Relaxed surfaces of SrTiO3 (Pm-3m)

Miller indices refer to the conventional cell with roughly a = 3.9 Å. A slab's termination, or an adsorbate's site, needn't be the most stable one. Unless it was free, the lattice is the bulk crystal's, which may come from another functional.

A (110) slab (18 O, 6 Sr and 6 Ti atoms), relaxed in r2SCAN with the first 10 atoms held:
30
Lattice="3.9069 0 0 0 5.5251 0 0 0 30.5942" pbc="T T F"
O 1.953 1.381 13.225
O 1.953 4.144 13.225
O 0 0 14.606
Ti 1.953 0 14.606
Sr 0 2.763 14.606
O 1.953 1.381 15.988
O 1.953 4.144 15.988
Sr 0 0 17.369
O 0 2.763 17.369
Ti 1.953 2.763 17.369
O 1.953 1.391 7.735
O 1.953 4.135 7.735
Sr 0 2.763 8.38
Ti 1.953 0 8.859
O 0 0 9.163
O 1.953 1.37 10.488
O 1.953 4.155 10.488
Sr 0 0 11.721
Ti 1.953 2.763 11.679
O 0 2.763 11.918
O 1.953 1.41 18.917
O 1.953 4.115 18.917
Sr 0 2.763 20.015
Ti 1.953 0 20.159
O 0 0 20.292
O 1.953 1.341 21.798
O 1.953 4.184 21.798
Sr 0 0 22.789
Ti 1.953 2.763 22.942
O 0 2.763 23.326

A (100) slab (24 O, 8 Sr and 8 Ti atoms), relaxed in r2SCAN:
40
Lattice="3.9069 0 0 0 7.8137 0 0 0 31.0275" pbc="T T F"
O 0 1.528 7.563
Ti 1.953 1.998 7.797
O 1.953 3.691 7.898
Sr 0 4.145 9.531
O 1.953 1.6 9.557
O 1.953 6.098 9.684
Sr 0 0.045 9.778
O 1.953 3.902 11.347
O 0 1.968 11.515
Ti 1.953 5.939 11.493
Ti 1.953 2.044 11.65
O 0 5.857 11.632
O 1.953 0.02 11.785
O 1.953 2.156 13.497
Sr 0 0.051 13.557
Sr 0 3.969 13.559
O 1.953 5.703 13.602
O 1.953 0.013 15.348
Ti 1.953 5.919 15.442
O 0 1.968 15.459
Ti 1.953 2.012 15.585
O 0 5.875 15.568
O 1.953 3.92 15.679
O 1.953 1.796 17.426
Sr 0 0.062 17.469
Sr 0 3.957 17.471
O 1.953 6.063 17.53
O 1.953 3.927 19.242
O 0 1.951 19.395
Ti 1.953 5.951 19.378
Ti 1.953 2.032 19.534
O 0 5.875 19.512
O 1.953 7.808 19.681
Sr 0 3.952 21.25
O 1.953 2.191 21.343
Sr 0 0.238 21.497
O 1.953 5.507 21.471
O 1.953 7.598 23.129
Ti 1.953 5.905 23.231
O 0 5.435 23.465
